Relaxed structures: Sr2Ag2Ge

Films of Sr2Ag2Ge were cut with (010) or (100) faces. Each has the bulk's composition, and bare surfaces. Indices refer to the conventional cell of the ordered crystal (C2/c). The in-plane lattice was held at the bulk's, and all atoms relaxed.

Sr2Ag2Ge (C2/c), relaxed in PBEsol:
{"group": "C2/c", "cell": {"a": 10.132, "b": 5.956, "c": 8.542, "beta": 104.33}, "sites": [["Ag", "8f", 0.1291, 0.3748, 0.9947], ["Ge", "4e", 0, 0.3359, 0.25], ["Sr", "8f", 0.152, 0.1326, 0.6534]]}

The (010) surface of Sr2Ag2Ge (C2/c), 11.9 Å film, relaxed in r2SCAN:
40
Lattice="8.6761 -0.0265 0 -2.5778 9.919 0 0 0 23.8878" pbc="T T F"
Sr 6.383 3.159 6.538
Sr 4.053 6.72 6.538
Ag 3.97 0.706 6.849
Ag -2.21 9.199 6.849
Ge 6.507 -0.02 6.876
Sr 2.196 3.286 8.017
Sr -0.435 6.62 8.017
Ag 8.269 1.458 8.351
Ag 2.168 8.421 8.351
Ge 2.169 -0.007 8.647
Ge 5.218 4.94 9.245
Ag -0.834 3.884 9.612
Ag 2.594 6.022 9.612
Sr 5.257 1.459 9.674
Sr 5.179 8.42 9.674
Ag 3.439 3.666 11.133
Ag 6.998 6.213 11.133
Sr 0.919 1.554 11.316
Sr 0.841 8.352 11.316
Ge 0.88 4.953 11.49
Ge 6.507 -0.02 12.398
Sr 6.468 3.379 12.572
Sr 3.969 6.5 12.572
Ag 3.949 1.267 12.755
Ag -2.188 8.639 12.755
Sr 2.13 3.474 14.214
Sr -0.37 6.432 14.214
Ag 8.221 1.049 14.276
Ag 2.215 8.83 14.276
Ge 2.169 -0.007 14.643
Ge 5.218 4.94 15.241
Ag -0.881 3.475 15.536
Ag 2.642 6.431 15.536
Sr 5.192 1.647 15.871
Sr 5.245 8.232 15.871
Ag 3.417 4.227 17.039
Ge 0.88 4.953 17.012
Ag 7.019 5.653 17.039
Sr 1.004 1.774 17.35
Sr 0.756 8.132 17.35

The (010) surface of Sr2Ag2Ge (C2/c), 11.9 Å film, relaxed in PBEsol:
40
Lattice="8.5421 0 0 -2.508 9.8168 0 0 0 23.8878" pbc="T T F"
Sr 6.274 3.161 6.622
Sr 4.031 6.656 6.622
Ge 6.407 0 6.901
Ag 3.921 0.786 6.883
Ag -2.158 9.031 6.883
Sr 2.168 3.277 8.082
Sr -0.405 6.54 8.082
Ag 8.169 1.435 8.366
Ag 2.136 8.382 8.366
Ge 2.136 0 8.633
Ge 5.153 4.908 9.317
Ag -0.826 3.819 9.63
Ag 2.589 5.998 9.63
Sr 5.19 1.461 9.707
Sr 5.116 8.356 9.707
Ag 3.395 3.644 11.143
Ag 6.911 6.173 11.143
Sr 0.912 1.533 11.313
Sr 0.851 8.284 11.313
Ge 0.882 4.908 11.457
Ge 6.407 0 12.431
Sr 6.376 3.376 12.575
Sr 3.929 6.441 12.575
Ag 3.893 1.264 12.745
Ag -2.13 8.552 12.745
Sr 2.098 3.448 14.181
Sr -0.335 6.369 14.181
Ag 8.114 1.09 14.258
Ag 2.191 8.727 14.258
Ge 2.136 0 14.571
Ge 5.153 4.908 15.255
Ag -0.881 3.473 15.522
Ag 2.644 6.344 15.522
Sr 5.12 1.631 15.806
Sr 5.186 8.185 15.806
Ag 3.367 4.123 17.005
Ge 0.882 4.908 16.987
Ag 6.938 5.694 17.005
Sr 1.014 1.748 17.266
Sr 0.749 8.069 17.266

The (100) surface of Sr2Ag2Ge (C2/c), 9.8 Å film, relaxed in r2SCAN:
20
Lattice="8.6761 0 0 0 5.9999 0 0 0 20.8926" pbc="T T F"
Sr 6.56 2.223 6.386
Sr 2.222 3.776 6.386
Ag 0.85 0.683 6.838
Ag 5.188 5.317 6.838
Ge 3.406 1.058 7.905
Ge 7.744 4.942 7.905
Ag 6.031 0.786 9.246
Ag 1.693 5.214 9.246
Sr 0.338 2.222 9.452
Sr 4.676 3.778 9.452
Sr 3.483 0.778 11.44
Sr 7.822 5.222 11.44
Ag 6.466 2.214 11.647
Ag 2.128 3.786 11.647
Ge 0.415 1.942 12.987
Ge 4.753 4.058 12.987
Ag 2.971 2.317 14.054
Ag 7.309 3.683 14.054
Sr 5.937 0.776 14.507
Sr 1.599 5.223 14.507

The (100) surface of Sr2Ag2Ge (C2/c), 9.8 Å film, relaxed in PBEsol:
20
Lattice="8.5421 0 0 0 5.9557 0 0 0 20.8926" pbc="T T F"
Sr 6.457 2.201 6.436
Sr 2.186 3.755 6.436
Ag 0.858 0.688 6.877
Ag 5.129 5.268 6.877
Ge 3.365 1.033 7.914
Ge 7.636 4.923 7.914
Ag 5.936 0.784 9.253
Ag 1.665 5.172 9.253
Sr 0.332 2.212 9.471
Sr 4.603 3.744 9.471
Sr 3.43 0.766 11.421
Sr 7.701 5.19 11.421
Ag 6.368 2.194 11.64
Ag 2.097 3.762 11.64
Ge 0.397 1.945 12.979
Ge 4.668 4.01 12.979
Ag 2.904 2.29 14.016
Ag 7.175 3.666 14.016
Sr 5.847 0.777 14.456
Sr 1.576 5.178 14.456
